Trigonal SrCa3Pt6Cu2 from first principles

This crystal was modelled from Ca2Pt3Cu (R-3m; itself a constructed crystal) by replacing 25% of the Ca by Sr in an ordered pattern.

Method
Structure relaxed by r2SCAN in a DFT program. Relaxed separately: PBEsol and the machine-learned potential PET-OMat-S.

Computing times, on virtual CPUs of a shared AMD EPYC server
Method | k-points | One run
r2SCAN | 7×7×7 | 3.1 min on 1 CPU
PBEsol | 7×7×7 | 1.9 min on 1 CPU
r2SCAN+SOC | 7×7×7 | 2.1 min on 4 CPUs
PET-OMat-S | n/a | under 1 s on 1 CPU
One run is the wall time to compute the 12-atom cell from scratch, at fixed geometry with those k-points, plus any analysis of its bands, orbitals and charges, which differs between methods.

The density of states is a broadened average over interpolated bands, and can be 20% or more from the value at the Fermi level itself.

Structure
{"space_group": "R3m (No. 160, hexagonal axes)", "abc_angstrom": [5.507, 5.507, 25.193], "angles": [90, 90, 120], "sites": [["Sr", "3a", 0, 0, 0.1876], ["Ca", "3a", 0, 0, 0.6873], ["Ca", "3a", 0, 0, 0.3137], ["Ca", "3a", 0, 0, 0.812], ["Cu", "3a", 0, 0, 0], ["Cu", "3a", 0, 0, 0.4997], ["Pt", "9b", 0.1674, 0.3348, 0.0821], ["Pt", "9b", 0.0006, 0.5003, 0.2511]]}

Stability
At 0 K, r2SCAN finds no imaginary vibration at the zone centre. Its r2SCAN energy of mixing from Ca2Pt3Cu and Sr2Pt3Cu in the R-3m structure is +5 meV/atom.

Properties
Property | r2SCAN | PBEsol | PET-OMat-S
Formation energy (eV/atom) | −0.856 | −0.767 | −0.798
Volume per atom (Å³) | 18.38 | 17.99 | 18.83
Bulk modulus (GPa) | n/a | 128 | 109
Density of states within 0.4 eV of E_F (states/eV per atom) | 0.45 | 0.49 | n/a
Shear modulus (GPa) | n/a | 55 | 48
Debye temperature from elasticity (K) | n/a | 277 | 260

It has no band gap in r2SCAN.